Relaxed surfaces of InW8V (R3m)

Miller indices refer to the conventional cell with roughly a = 4.5 Å, c = 27.4 Å. A slab's termination, or an adsorbate's site, needn't be the most stable one. Unless it was free, the lattice is the bulk crystal's, which may come from another functional.

A (11-20) slab (10 In, 10 V and 80 W atoms), relaxed in r2SCAN:
100
Lattice="7.7744 0 0 -2.5915 18.4005 0 0 0 23.7171" pbc="T T F"
In 2.569 9.185 6.88
In 5.161 18.385 6.88
W 2.567 1.066 7.415
W 0.031 2.839 7.442
W 5.192 4.607 7.441
V -0.024 8.161 7.392
W 5.158 10.267 7.415
W 2.622 12.039 7.442
W 0.009 13.807 7.441
V 2.568 17.362 7.392
W 5.206 1.871 7.474
W 2.603 3.679 7.459
W -0.001 5.506 7.464
W 2.565 6.363 7.485
W 5.098 7.398 7.519
W 0.023 11.071 7.474
W 5.194 12.879 7.459
W 2.59 14.707 7.464
W 5.156 15.563 7.485
W -0.085 16.598 7.519
W 6.505 0.979 9.564
W 1.316 1.807 9.602
W 3.906 2.827 9.598
W 6.493 3.677 9.635
W 1.299 4.598 9.607
W 3.883 5.537 9.634
W 6.477 6.371 9.606
W 1.298 7.405 9.615
V 3.88 8.208 9.557
In 6.484 9.158 9.633
W 1.322 10.179 9.564
W 3.907 11.008 9.602
W -1.277 12.027 9.598
W 1.31 12.878 9.635
W 3.89 13.798 9.607
W -1.3 14.737 9.634
W 1.294 15.572 9.606
W 3.89 16.605 9.615
V -1.303 17.408 9.557
In 1.301 18.359 9.633
W 2.6 1.022 11.859
W 5.217 1.791 11.859
W 0.014 2.825 11.859
W 2.606 3.671 11.859
W 5.191 4.599 11.859
W -0.001 5.539 11.859
W 2.581 6.362 11.859
W 5.167 7.406 11.859
V 0.002 8.165 11.859
In 2.602 9.149 11.859
W 5.191 10.222 11.859
W 0.034 10.992 11.859
W 2.606 12.026 11.859
W 5.198 12.871 11.859
W 0.009 13.799 11.859
W 2.591 14.739 11.859
W 5.173 15.563 11.859
W -0.016 16.606 11.859
V 2.594 17.365 11.859
In -2.581 18.349 11.859
W 1.316 1.807 14.115
W 3.906 2.827 14.119
W 6.493 3.677 14.083
W 1.299 4.598 14.11
W 3.883 5.537 14.083
W 6.477 6.371 14.111
W 1.298 7.405 14.102
In 6.484 9.158 14.084
W 3.907 11.008 14.115
W -1.277 12.027 14.119
W 1.31 12.878 14.083
W 3.89 13.798 14.11
W -1.3 14.737 14.083
W 1.294 15.572 14.111
W 3.89 16.605 14.102
In 1.301 18.359 14.084
W 6.505 0.979 14.154
V 3.88 8.208 14.16
W 1.322 10.179 14.154
V -1.303 17.408 14.16
W 5.206 1.871 16.243
W 2.565 6.363 16.232
W 5.098 7.398 16.198
W 0.023 11.071 16.243
W 5.156 15.563 16.232
W -0.085 16.598 16.198
W 2.567 1.066 16.302
W 0.031 2.839 16.275
W 2.603 3.679 16.258
W 5.192 4.607 16.276
W -0.001 5.506 16.253
V -0.024 8.161 16.325
W 5.158 10.267 16.302
W 2.622 12.039 16.275
W 5.194 12.879 16.258
W 0.009 13.807 16.276
W 2.59 14.707 16.253
V 2.568 17.362 16.325
In 2.569 9.185 16.837
In 5.161 18.385 16.837

A (0001) slab (2 In, 2 V and 16 W atoms, net moment 0.8 μB), relaxed in r2SCAN with the first 10 atoms held:
20
Lattice="4.4886 0 0 -2.2443 3.8872 0 0 0 32.0731" pbc="T T F"
W 2.244 1.296 11.888
W 0 0 12.713
W 0 2.591 13.745
V 2.244 1.296 14.511
In 0 0 15.503
W 0 2.591 16.57
W 2.244 1.296 17.363
W 0 0 18.383
W 0 2.591 19.225
W 2.244 1.296 20.151
W 0 0 7.543
W 0 2.591 8.281
W 2.244 1.296 9.015
W 0 0 10.029
W 0 2.591 10.92
W 0 0 21.059
W 0 2.591 21.923
W 2.244 1.296 22.918
V 0 0 23.602
In 0 2.591 24.769

A (1 0 -1 10) slab (10 In, 10 V and 80 W atoms), relaxed in r2SCAN with the first 20 atoms held:
100
Lattice="4.4886 0 0 0 31.7829 0 0 0 23.9203" pbc="T T F"
W 0 1.606 11.871
W 0 4.768 11.893
W 2.244 9.504 11.938
W 2.244 12.692 11.924
W 0 17.497 11.871
W 0 20.66 11.893
W 2.244 25.395 11.938
W 2.244 28.584 11.924
W 2.244 3.121 11.975
W 2.244 6.313 11.957
W 0 7.905 11.952
W 0 11.038 12.015
V 0 14.192 12.049
In 2.244 15.823 11.991
W 2.244 19.013 11.975
W 2.244 22.204 11.957
W 0 23.796 11.952
W 0 26.93 12.015
V 0 30.084 12.049
In 2.244 31.714 11.991
In 2.244 9.435 7.087
In 2.244 25.326 7.087
W 2.244 -0.001 7.506
W 0 1.548 7.511
W 2.244 3.112 7.496
W 0 11.143 7.512
W 0 14.359 7.483
W 2.244 15.89 7.506
W 0 17.44 7.511
W 2.244 19.003 7.496
W 0 27.034 7.512
W 0 30.25 7.483
W 0 4.7 7.568
W 2.244 6.256 7.566
V 0 7.781 7.591
W 0 20.591 7.568
W 2.244 22.147 7.566
V 0 23.672 7.591
W 2.244 12.65 7.653
W 2.244 28.541 7.653
W 2.244 1.595 9.633
W 2.244 14.319 9.627
W 2.244 17.486 9.633
W 2.244 30.211 9.627
W 0 3.143 9.699
W 2.244 4.728 9.682
W 0 6.334 9.716
W 2.244 7.886 9.726
W 0 9.529 9.657
V 2.244 11.014 9.707
W 0 15.839 9.71
W 0 19.034 9.699
W 2.244 20.62 9.682
W 0 22.225 9.716
W 2.244 23.778 9.726
W 0 25.421 9.657
V 2.244 26.905 9.707
W 0 31.73 9.71
In 0 12.658 9.797
In 0 28.549 9.797
In 0 3.101 14.189
W 2.244 4.797 14.184
W 0 6.312 14.238
W 2.244 7.928 14.173
W 0 9.484 14.191
W 2.244 11.081 14.211
W 0 12.665 14.189
W 0 15.844 14.173
In 0 18.993 14.189
W 2.244 20.688 14.184
W 0 22.203 14.238
W 2.244 23.819 14.173
W 0 25.376 14.191
W 2.244 26.972 14.211
W 0 28.557 14.189
W 0 31.735 14.173
V 2.244 1.476 14.316
W 2.244 14.2 14.271
V 2.244 17.367 14.316
W 2.244 30.091 14.271
W 2.244 3.007 16.244
W 2.244 18.898 16.244
W 0 8.042 16.304
W 2.244 9.523 16.349
W 0 11.125 16.345
W 0 23.933 16.304
W 2.244 25.414 16.349
W 0 27.016 16.345
W 0 1.366 16.399
W 2.244 12.65 16.412
W 0 14.234 16.386
W 2.244 15.753 16.38
W 0 17.258 16.399
W 2.244 28.542 16.412
W 0 30.125 16.386
W 2.244 31.645 16.38
V 0 4.609 16.454
V 0 20.5 16.454
In 2.244 6.315 16.839
In 2.244 22.206 16.839

A (0001) slab (2 In, 2 V and 16 W atoms, net moment 0.6 μB), relaxed in r2SCAN with the first 10 atoms held:
20
Lattice="4.4886 0 0 -2.2443 3.8872 0 0 0 32.1491" pbc="T T F"
W 2.244 1.296 12.018
W 0 0 12.955
W 0 2.591 13.78
W 2.244 1.296 14.812
V 0 0 15.579
In 0 2.591 16.57
W 2.244 1.296 17.638
W 0 0 18.43
W 0 2.591 19.45
W 2.244 1.296 20.293
In 0 0 7.248
W 0 2.591 8.541
W 2.244 1.296 9.239
W 0 0 10.249
W 0 2.591 11.097
W 0 0 21.243
W 0 2.591 22.142
W 2.244 1.296 23.108
W 0 0 23.84
V 0 2.591 24.593

A (22-43) slab (10 In, 10 V and 80 W atoms, net moment 0.7 μB), relaxed in r2SCAN with the first 38 atoms held:
100
Lattice="7.7744 0 0 1.2957 18.5369 0 0 0 25.7496" pbc="T T F"
W 7.774 10.394 10.808
W 2.591 11.406 10.931
W 5.183 12.242 11.033
W 7.774 13.161 11.145
W 2.591 14.091 11.259
W 5.183 14.91 11.359
W 7.774 15.935 11.483
V 2.591 16.696 11.576
In 5.183 17.68 11.696
W 6.479 0.202 11.826
W 1.296 0.989 11.922
W 3.887 2.002 12.045
W 6.479 2.838 12.147
W 1.296 3.757 12.259
W 3.887 4.687 12.373
W 6.479 5.506 12.472
W 1.296 6.53 12.597
V 3.887 7.291 12.69
In 6.479 8.275 12.81
W 1.296 9.335 12.939
W 3.887 10.122 13.035
W 6.479 11.134 13.159
W 1.296 11.971 13.261
W 3.887 12.889 13.373
W 6.479 13.82 13.486
W 1.296 14.639 13.586
W 3.887 15.663 13.711
V 6.479 16.424 13.804
In 1.296 17.408 13.924
W 5.183 0.718 14.149
W 3.887 18.468 14.053
W 7.774 1.73 14.273
W 2.591 2.566 14.375
W 5.183 3.485 14.487
W 7.774 4.415 14.6
W 2.591 5.234 14.7
W 5.183 6.259 14.825
V 7.774 7.02 14.918
W 6.194 0.986 7.456
W 1.205 1.743 7.629
W 3.808 2.535 7.689
W 6.384 3.43 7.811
W 1.241 4.342 7.897
In 6.424 8.941 7.853
W 3.854 5.215 8.021
W 6.421 6.095 8.145
W 1.184 7.101 8.295
V 3.842 7.836 8.261
W 1.254 9.907 8.545
W 3.895 10.695 8.687
W 6.504 11.678 8.772
W 1.3 12.493 8.891
W 3.903 13.403 8.974
W 6.473 14.324 9.111
W 1.282 15.102 9.231
In 1.364 17.891 9.179
V 6.472 16.988 9.307
W 3.854 16.155 9.419
W 2.628 0.48 9.505
W 5.179 1.304 9.721
W 7.767 2.247 9.805
W 2.568 3.123 9.956
W 5.158 4.049 10.043
W 7.747 4.975 10.17
W 2.572 5.798 10.242
W 5.173 6.83 10.38
V 7.755 7.64 10.416
In 2.59 8.556 10.61
W 5.195 9.578 10.662
In 2.59 8.001 15.011
W 5.2 9.007 15.2
W 7.79 9.828 15.267
W 2.61 10.84 15.4
W 5.199 11.698 15.461
W 7.786 12.606 15.596
W 2.602 13.525 15.671
W 5.203 14.408 15.821
W 7.796 15.392 15.908
V 2.638 16.111 16.005
W 1.287 0.501 16.285
W 7.733 18.227 16.313
W 3.909 1.531 16.428
In 5.097 17.248 16.409
W 6.498 2.322 16.524
W 1.288 3.254 16.658
W 3.872 4.141 16.742
W 6.44 4.981 16.813
W 1.207 6.009 16.903
V 3.853 6.755 17.121
W 1.278 8.831 17.346
W 3.92 9.604 17.381
W 6.508 10.584 17.525
W 1.321 11.429 17.619
In 6.461 7.701 17.734
W 3.924 12.35 17.742
W 6.54 13.234 17.825
W 1.311 14.095 17.92
W 3.846 14.974 17.966
V 6.663 15.746 18.19
In 1.498 16.972 18.363

A (22-43) slab (10 In, 10 V and 80 W atoms, net moment 0.9 μB), relaxed in r2SCAN with the first 38 atoms held:
100
Lattice="7.7744 0 0 1.2957 18.5369 0 0 0 25.7588" pbc="T T F"
W 6.479 0.202 10.841
W 1.296 0.989 10.937
W 3.887 2.002 11.06
W 6.479 2.838 11.162
W 1.296 3.757 11.274
W 3.887 4.687 11.388
W 6.479 5.506 11.488
W 1.296 6.53 11.613
V 3.887 7.291 11.706
In 6.479 8.275 11.826
W 1.296 9.335 11.955
W 3.887 10.122 12.051
W 6.479 11.134 12.174
W 1.296 11.971 12.276
W 3.887 12.889 12.388
W 6.479 13.82 12.502
W 1.296 14.639 12.602
W 3.887 15.663 12.727
V 6.479 16.424 12.819
In 1.296 17.408 12.939
W 3.887 18.468 13.069
W 5.183 0.718 13.165
W 7.774 1.73 13.288
W 2.591 2.566 13.39
W 5.183 3.485 13.502
W 7.774 4.415 13.616
W 2.591 5.234 13.716
W 5.183 6.259 13.84
V 7.774 7.02 13.933
In 2.591 8.004 14.053
W 5.183 9.063 14.183
W 7.774 9.85 14.279
W 2.591 10.862 14.402
W 5.183 11.699 14.504
W 7.774 12.617 14.616
W 2.591 13.548 14.73
W 5.183 14.367 14.829
W 7.774 15.391 14.954
In 6.331 8.756 7.317
W 1.079 10.105 7.559
W 3.84 10.827 7.768
W 6.444 11.682 7.788
W 1.236 12.571 7.93
W 3.855 13.46 8.017
In 9.013 18.068 8.019
W 6.456 14.331 8.151
W 1.249 15.222 8.283
W 3.782 16.229 8.432
V 6.432 16.979 8.397
W 2.554 0.503 8.675
W 5.192 1.287 8.824
W 7.801 2.275 8.907
W 2.594 3.085 9.018
W 5.194 3.997 9.109
W 7.763 4.919 9.228
In 2.614 8.479 9.337
W 2.58 5.697 9.362
V 7.79 7.532 9.444
W 5.171 6.772 9.509
W 5.145 9.61 9.722
W 7.768 10.425 9.829
W 2.576 11.388 9.937
W 5.166 12.261 10.086
W 7.753 13.179 10.166
W 2.57 14.107 10.299
W 5.166 14.932 10.373
W 7.765 15.967 10.514
V 2.576 16.768 10.553
In 5.181 17.688 10.742
V 2.577 16.188 15.106
In 5.179 17.135 15.142
W 7.793 18.136 15.336
W 1.312 0.429 15.401
W 3.905 1.437 15.531
W 6.498 2.292 15.591
W 1.306 3.206 15.724
W 3.897 4.127 15.8
W 6.481 5.011 15.96
W 1.309 5.996 16.022
V 3.831 6.747 16.253
W 1.247 8.806 16.409
W 3.866 9.661 16.38
In 6.333 7.841 16.595
W 6.507 10.661 16.57
W 1.295 11.439 16.646
W 3.873 12.387 16.791
W 6.463 13.265 16.868
W 1.257 14.108 16.948
W 3.799 15.144 17.042
V 6.451 15.891 17.247
W 5.222 0.186 17.517
W 3.866 17.97 17.484
W 7.809 1.183 17.664
W 2.625 2.019 17.749
W 5.241 2.923 17.865
W 7.869 3.84 17.95
In 1.275 16.831 17.889
W 2.653 4.69 18.024
W 5.19 5.492 18.122
V 8.059 6.379 18.291

A (11-23) slab (10 In, 10 V and 80 W atoms), relaxed in r2SCAN with the first 40 atoms held:
100
Lattice="7.7744 0 0 -2.5915 18.9401 0 0 0 25.3888" pbc="T T F"
W 0 5.385 10.621
W -1.296 14.855 10.621
W 2.591 6.187 10.817
W 1.296 15.657 10.817
W 5.183 7.189 11.061
W 3.887 16.659 11.061
V 0 7.934 11.243
V -1.296 17.404 11.243
In 2.591 8.897 11.478
In 1.296 18.367 11.478
W 6.479 0.464 11.731
W 5.183 9.934 11.731
W 1.296 1.234 11.919
W 0 10.704 11.919
W 3.887 2.225 12.16
W 2.591 11.695 12.16
W 6.479 3.043 12.36
W 5.183 12.514 12.36
W 1.296 3.943 12.579
W 0 13.413 12.579
W 3.887 4.853 12.801
W 2.591 14.323 12.801
W 6.479 5.655 12.997
W 5.183 15.125 12.997
W 1.296 6.657 13.241
W 0 16.127 13.241
V 3.887 7.402 13.423
V 2.591 16.872 13.423
In 6.479 8.365 13.658
In 5.183 17.835 13.658
W 1.296 9.402 13.911
W 0 18.872 13.911
W 5.183 0.702 14.099
W 3.887 10.172 14.099
W 0 1.693 14.341
W -1.296 11.163 14.341
W 2.591 2.512 14.54
W 1.296 11.982 14.54
W 5.183 3.411 14.76
W 3.887 12.881 14.76
W 6.179 1.705 7.483
W 4.883 11.175 7.483
W 1.22 2.452 7.738
W -0.076 11.922 7.738
W 3.822 3.232 7.892
W 2.526 12.702 7.892
W 6.393 4.093 8.109
W 5.097 13.563 8.109
W 1.275 4.993 8.296
W -0.02 14.463 8.296
W 3.875 5.875 8.528
W 2.58 15.345 8.528
W 6.459 6.653 8.739
W 5.164 16.123 8.739
W 1.257 7.664 9.039
V 3.875 8.477 9.017
In -1.237 9.403 9.018
W -0.039 17.134 9.039
V 2.58 17.947 9.017
In -2.532 18.873 9.018
W 2.628 0.993 9.462
W 1.332 10.463 9.462
W 5.179 1.787 9.773
W 3.884 11.257 9.773
W 0.001 2.719 9.962
W -1.295 12.189 9.962
W 2.579 3.57 10.211
W 1.283 13.04 10.211
W 5.17 4.473 10.408
W 3.874 13.943 10.408
W 0.003 4.316 14.939
W -1.293 13.786 14.939
W 2.606 5.167 15.189
W 1.31 14.637 15.189
W 5.196 6.14 15.393
W 3.9 15.61 15.393
V 0.039 6.85 15.573
V -1.257 16.32 15.573
In 2.508 7.91 16.099
W 5.142 8.896 16.127
In 1.212 17.38 16.099
W 3.847 18.366 16.127
W 1.295 0.21 16.188
W -0.001 9.68 16.188
W 3.903 1.229 16.451
W 2.607 10.699 16.451
W 6.511 2.022 16.638
W 5.215 11.492 16.638
W 1.306 2.922 16.871
W 0.011 12.392 16.871
W 3.926 3.787 17.057
W 2.63 13.257 17.057
W 6.479 4.625 17.237
W 5.183 14.095 17.237
W 1.24 5.483 17.396
W -0.056 14.954 17.396
V 4.069 6.237 17.715
V 2.774 15.707 17.715
In 6.685 7.423 18.025
In 5.389 16.893 18.025

A (01-15) slab (8 In, 8 V and 64 W atoms, net moment 2.3 μB), relaxed in r2SCAN with the first 30 atoms held:
80
Lattice="4.4886 0 0 0 22.505 0 0 0 27.4531" pbc="T T F"
W 2.244 2.263 12.134
W 0 4.532 12.147
In 0 8.98 12.11
W 2.244 11.247 12.121
W 0 13.515 12.134
W 2.244 15.784 12.147
In 2.244 20.232 12.11
W 0 22.499 12.121
W 2.244 6.796 12.157
W 0 18.049 12.157
W 0 2.274 13.727
W 2.244 4.461 13.682
V 0 6.677 13.658
W 2.244 13.526 13.727
W 0 15.713 13.682
V 2.244 17.93 13.658
W 2.244 0.082 13.768
W 2.244 9.106 13.784
W 0 11.334 13.768
W 0 20.359 13.784
W 0 0.025 15.313
W 2.244 2.294 15.326
W 0 4.558 15.335
In 2.244 6.742 15.288
W 0 9.009 15.3
W 2.244 11.277 15.313
W 0 13.546 15.326
W 2.244 15.811 15.335
In 0 17.994 15.288
W 2.244 20.261 15.3
W 0 2.636 7.488
W 2.244 4.279 7.517
W 2.244 13.918 7.46
W 0 15.572 7.531
W 2.244 17.996 7.609
In 2.244 11.193 8.628
In 0 22.404 8.702
W 0 13.481 8.949
W 2.244 2.228 8.964
W 0 4.534 8.989
W 2.244 6.592 9.038
W 2.244 15.809 9.012
W 0 18.001 8.971
W 2.244 20.108 9.09
W 0 9.055 9.18
W 0 6.772 10.436
V 2.244 8.954 10.416
V 0 20.178 10.441
W 2.244 4.529 10.547
W 2.244 0.087 10.577
W 0 2.301 10.554
W 0 11.307 10.561
W 2.244 13.523 10.551
W 0 15.758 10.56
W 2.244 17.977 10.573
W 2.244 0.038 16.88
W 0 2.279 16.877
V 2.244 4.498 16.879
W 0 11.271 16.887
W 2.244 13.503 16.882
V 0 15.697 16.858
W 0 20.322 16.912
W 0 6.841 17.019
W 2.244 9.029 17.026
W 2.244 18.107 17.027
W 2.244 6.711 18.312
W 0 0.008 18.446
W 0 9.188 18.42
W 0 18.192 18.448
W 2.244 2.323 18.481
W 2.244 11.274 18.477
W 0 13.541 18.459
W 2.244 20.306 18.508
In 0 4.544 18.737
In 2.244 15.802 18.707
W 2.244 0.19 19.832
W 0 11.45 19.867
W 0 20.32 19.861
V 0 1.955 19.995
V 2.244 13.204 19.972

A (10-14) slab (8 In, 8 V and 64 W atoms), relaxed in r2SCAN with the first 32 atoms held:
80
Lattice="4.4886 0 0 0 21.1195 0 0 0 28.891" pbc="T T F"
V 2.244 2.279 12.132
W 2.244 7.658 12.076
V 2.244 12.839 12.132
W 2.244 18.218 12.076
In 0 3.779 12.774
W 0 9.1 12.751
In 0 14.339 12.774
W 0 19.66 12.751
W 2.244 5.345 13.379
W 2.244 10.553 13.42
W 2.244 15.905 13.379
W 2.244 21.113 13.42
W 0 1.348 14.144
W 0 6.672 14.119
W 0 11.908 14.144
W 0 17.231 14.119
W 2.244 8.196 14.747
W 2.244 18.756 14.747
W 2.244 2.883 14.766
W 2.244 13.443 14.766
V 0 4.187 15.519
W 0 9.566 15.463
V 0 14.747 15.519
W 0 20.126 15.463
W 2.244 0.449 16.137
W 2.244 11.008 16.137
In 2.244 5.687 16.161
In 2.244 16.247 16.161
W 0 1.901 16.806
W 0 7.253 16.766
W 0 12.461 16.806
W 0 17.813 16.766
W 0 8.219 7.678
W 0 18.779 7.678
W 2.244 9.572 8.21
W 2.244 20.131 8.21
V 0 0.379 8.817
V 0 10.939 8.817
In 2.244 2.066 8.915
W 0 5.755 8.866
In 2.244 12.626 8.915
W 0 16.315 8.866
W 2.244 7.17 9.38
W 2.244 17.729 9.38
W 0 3.353 10.026
W 0 13.913 10.026
W 0 8.647 10.106
W 0 19.207 10.106
W 2.244 4.686 10.692
W 2.244 10.052 10.749
W 2.244 15.246 10.692
W 2.244 20.612 10.749
W 0 6.26 11.335
W 0 16.82 11.335
W 0 0.973 11.406
W 0 11.532 11.406
W 2.244 8.59 17.479
W 2.244 19.149 17.479
W 2.244 3.276 17.551
W 2.244 13.836 17.551
W 0 10.058 18.143
W 0 20.618 18.143
W 0 4.823 18.17
W 0 15.383 18.17
W 2.244 0.893 18.785
W 2.244 11.453 18.785
V 2.244 6.145 18.877
V 2.244 16.704 18.877
W 0 2.364 19.52
W 0 12.923 19.52
W 2.244 3.753 20.023
In 0 7.375 19.968
W 2.244 14.312 20.023
In 0 17.935 19.968
W 2.244 9.164 20.056
W 2.244 19.724 20.056
W 0 10.496 20.686
W 0 21.056 20.686
W 2.244 1.315 21.219
W 2.244 11.875 21.219

A (22-49) slab (10 In, 10 V and 80 W atoms, net moment 0.5 μB), relaxed in r2SCAN with the first 43 atoms held:
100
Lattice="7.7744 0 0 1.2957 19.5937 0 0 0 26.6782" pbc="T T F"
W 6.479 10.534 11.154
In 5.183 17.24 11.218
W 2.591 4.438 11.314
W 1.296 11.325 11.444
W 7.774 18.243 11.585
W 5.183 5.407 11.668
W 3.887 12.194 11.762
V 7.774 6.127 11.932
W 2.591 18.987 11.858
W 6.479 13.074 12.084
W 3.887 0.351 12.208
In 2.591 7.058 12.272
W 1.296 13.849 12.367
W 6.479 1.143 12.498
W 5.183 8.06 12.639
W 3.887 14.818 12.722
W 1.296 2.012 12.816
W 7.774 8.805 12.911
V 6.479 15.538 12.985
W 3.887 2.892 13.138
W 2.591 9.762 13.262
In 1.296 16.469 13.326
W 6.479 3.667 13.421
W 5.183 10.554 13.551
W 3.887 17.472 13.693
W 1.296 4.636 13.776
W 7.774 11.423 13.869
V 3.887 5.356 14.039
W 6.479 18.216 13.965
W 2.591 12.303 14.191
W 1.296 19.174 14.316
In 6.479 6.287 14.38
W 5.183 13.078 14.475
W 2.591 0.371 14.605
W 1.296 7.289 14.747
W 7.774 14.047 14.83
W 5.183 1.24 14.923
W 3.887 8.034 15.019
V 2.591 14.767 15.093
W 7.774 2.121 15.245
W 6.479 8.991 15.369
In 5.183 15.698 15.434
W 2.591 2.896 15.529
W 6.297 0.424 7.504
W 1.2 1.055 7.867
W 3.831 1.807 8.083
W 6.396 2.686 8.386
W 4.896 9.784 8.553
W 1.271 3.537 8.686
W 7.69 10.488 8.894
In 8.934 17.848 8.941
W 3.865 4.357 9.01
W 2.53 11.247 9.118
W 6.45 5.145 9.322
W 5.106 12.088 9.441
W 3.788 19.078 9.5
W 1.249 6.099 9.72
W 7.753 12.96 9.726
W 5.165 0.193 9.767
V 3.876 6.917 9.783
In 6.535 7.852 9.899
W 2.577 13.8 10.046
W 7.75 1.087 10.093
W 2.563 1.896 10.421
W 1.333 8.845 10.441
W 5.164 14.575 10.361
W 5.16 2.766 10.715
W 7.758 15.54 10.746
W 3.89 9.598 10.834
V 2.602 16.293 10.822
W 7.757 3.64 11.051
W 1.311 9.805 15.639
W 7.752 16.726 15.849
W 5.19 3.873 15.859
W 3.904 10.665 15.97
W 2.594 17.507 15.983
V 7.812 4.565 16.124
W 6.508 11.532 16.249
W 5.207 18.435 16.347
W 1.322 12.352 16.585
W 7.798 19.24 16.639
In 2.52 5.542 16.728
W 5.145 6.541 16.895
W 3.923 13.219 16.875
W 1.304 0.504 16.986
W 7.785 7.309 17.041
W 3.923 1.332 17.243
V 6.589 13.963 17.192
W 2.62 8.28 17.402
W 6.47 2.164 17.539
W 5.232 9.057 17.677
In 1.445 15.118 17.679
W 1.24 2.997 17.781
W 7.809 9.921 17.994
V 4.061 3.701 18.169
W 2.669 10.747 18.303
W 5.227 11.6 18.53
In 6.68 4.861 18.619
W 7.805 12.385 18.788
V 2.754 13.069 19.182

A (2 0 -2 17) slab (10 In, 10 V and 80 W atoms, net moment 0.1 μB), relaxed in r2SCAN with the first 37 atoms held:
100
Lattice="4.4886 0 0 -2.2443 28.7017 0 0 0 27.089" pbc="T T F"
W 0 6.208 11.306
W 2.244 7.864 11.344
V 0 9.35 11.587
In 2.244 10.98 11.656
W 0 12.659 11.668
W 2.244 14.161 11.89
W 0 15.809 11.938
W 2.244 17.344 12.122
W 0 18.932 12.243
W 2.244 20.527 12.354
W 0 22.05 12.552
W 2.244 23.706 12.59
V 0 25.192 12.833
In 2.244 26.822 12.903
W 0 28.501 12.914
W 0 1.302 13.136
W 2.244 2.95 13.184
W 0 4.485 13.368
W 2.244 6.073 13.489
W 0 7.668 13.6
W 2.244 9.191 13.798
W 0 10.847 13.836
V 2.244 12.333 14.079
In 0 13.963 14.149
W 2.244 15.642 14.16
W 0 17.144 14.382
W 2.244 18.793 14.43
W 0 20.327 14.614
W 2.244 21.915 14.735
W 0 23.51 14.846
W 2.244 25.034 15.044
W 0 26.69 15.082
V 2.244 28.176 15.325
In 2.244 1.104 15.395
W 0 2.783 15.406
W 2.244 4.285 15.628
W 0 5.933 15.676
In 2.244 20.858 7.447
W 2.244 14.746 7.564
W 0 16.202 7.688
W 2.244 17.772 7.746
V 0 19.207 7.896
W 0 22.503 8.065
W 2.244 23.995 8.317
W 0 25.717 8.286
W 2.244 27.239 8.427
W 2.244 0.079 8.559
W 0 1.638 8.659
In 0 7.956 8.802
W 2.244 3.216 8.864
W 0 4.767 8.997
V 2.244 6.28 9.152
W 2.244 9.608 9.311
W 2.244 12.82 9.456
W 0 11.107 9.575
W 0 14.327 9.606
W 2.244 15.967 9.741
W 0 17.552 9.899
W 2.244 19.117 10.018
W 0 20.741 10.092
V 2.244 22.206 10.249
W 2.244 25.511 10.418
In 0 23.841 10.459
W 0 27.014 10.626
W 2.244 28.664 10.677
W 2.244 1.501 10.862
W 0 3.075 10.975
W 2.244 4.673 11.142
W 2.244 7.473 15.835
W 0 9.065 15.994
W 2.244 10.64 16.096
W 0 12.167 16.3
W 2.244 13.815 16.328
V 0 15.315 16.599
In 2.244 16.947 16.591
W 0 18.641 16.712
W 2.244 20.129 16.881
W 0 21.75 16.967
W 2.244 23.29 17.088
W 0 24.894 17.243
W 2.244 26.46 17.31
W 0 0.914 17.463
W 0 28.045 17.626
V 2.244 2.457 17.76
W 2.244 5.865 17.812
W 0 7.342 17.986
W 2.244 8.942 18.119
In 0 4.107 18.173
W 0 10.458 18.313
W 2.244 12.039 18.405
W 0 13.551 18.529
W 0 16.704 18.644
W 2.244 15.049 18.659
V 2.244 18.273 18.967
W 2.244 21.655 19.094
W 0 23.11 19.261
W 2.244 24.68 19.329
W 2.244 27.734 19.441
In 0 19.915 19.529
W 0 26.188 19.498

A (2 0 -2 17) slab (10 In, 10 V and 80 W atoms, net moment 0.1 μB), relaxed in r2SCAN with the first 37 atoms held:
100
Lattice="4.4886 0 0 -2.2443 28.7017 0 0 0 27.0799" pbc="T T F"
W 0 19.993 11.417
W 2.244 21.649 11.456
V 0 23.135 11.698
In 2.244 24.765 11.768
W 0 26.444 11.779
W 2.244 0.893 12.05
W 2.244 27.947 12.002
W 0 2.428 12.234
W 2.244 4.015 12.354
W 0 5.611 12.465
W 2.244 7.134 12.663
W 0 8.79 12.702
V 2.244 10.276 12.944
In 0 11.906 13.014
W 2.244 13.585 13.025
W 0 15.087 13.248
W 2.244 16.736 13.296
W 0 18.27 13.48
W 2.244 19.858 13.6
W 0 21.453 13.712
W 2.244 22.977 13.909
W 0 24.633 13.948
V 2.244 26.118 14.19
W 0 0.725 14.271
In 0 27.748 14.26
W 2.244 2.228 14.494
W 0 3.876 14.542
W 2.244 5.411 14.726
W 0 6.999 14.846
W 2.244 8.594 14.958
W 0 10.117 15.155
W 2.244 11.773 15.194
V 0 13.259 15.436
In 2.244 14.889 15.506
W 0 16.568 15.517
W 2.244 18.071 15.74
W 0 19.719 15.788
In 0 5.941 7.584
W 0 26.863 7.641
W 2.244 28.407 7.593
W 2.244 1.252 7.768
W 0 2.771 7.844
V 2.244 4.274 7.993
W 2.244 7.592 8.178
W 0 9.088 8.427
W 2.244 10.8 8.401
W 0 12.325 8.54
W 2.244 13.866 8.672
W 0 15.426 8.775
In 0 21.741 8.914
W 2.244 17.002 8.979
W 0 18.555 9.112
V 2.244 20.072 9.272
W 2.244 23.391 9.416
W 2.244 26.501 9.421
W 0 24.909 9.597
W 0 1.019 9.843
W 0 28.15 9.759
W 2.244 2.641 10.005
W 0 4.178 10.124
W 2.244 5.825 10.198
V 0 7.288 10.36
W 0 10.593 10.531
In 2.244 8.924 10.575
W 2.244 12.098 10.739
W 0 13.745 10.789
W 2.244 15.286 10.974
W 0 16.86 11.087
W 2.244 18.459 11.254
W 2.244 21.26 15.946
W 0 22.849 16.106
W 2.244 24.426 16.208
W 0 25.95 16.414
W 2.244 27.602 16.44
V 2.244 0.4 16.709
In 0 2.033 16.707
W 2.244 3.726 16.824
W 0 5.214 16.987
W 2.244 6.82 17.069
W 0 8.377 17.2
W 2.244 9.957 17.343
W 0 11.574 17.47
W 0 14.705 17.503
W 2.244 13.047 17.614
V 2.244 16.251 17.834
W 2.244 19.646 17.928
W 0 21.122 18.101
W 2.244 22.723 18.232
In 0 17.892 18.309
W 0 24.243 18.425
W 2.244 25.824 18.519
W 0 27.34 18.637
W 0 0.134 18.774
W 2.244 1.791 18.756
V 0 3.363 19.079
W 0 6.706 19.201
W 2.244 8.138 19.354
W 0 9.734 19.41
W 2.244 11.172 19.531
In 2.244 4.985 19.657
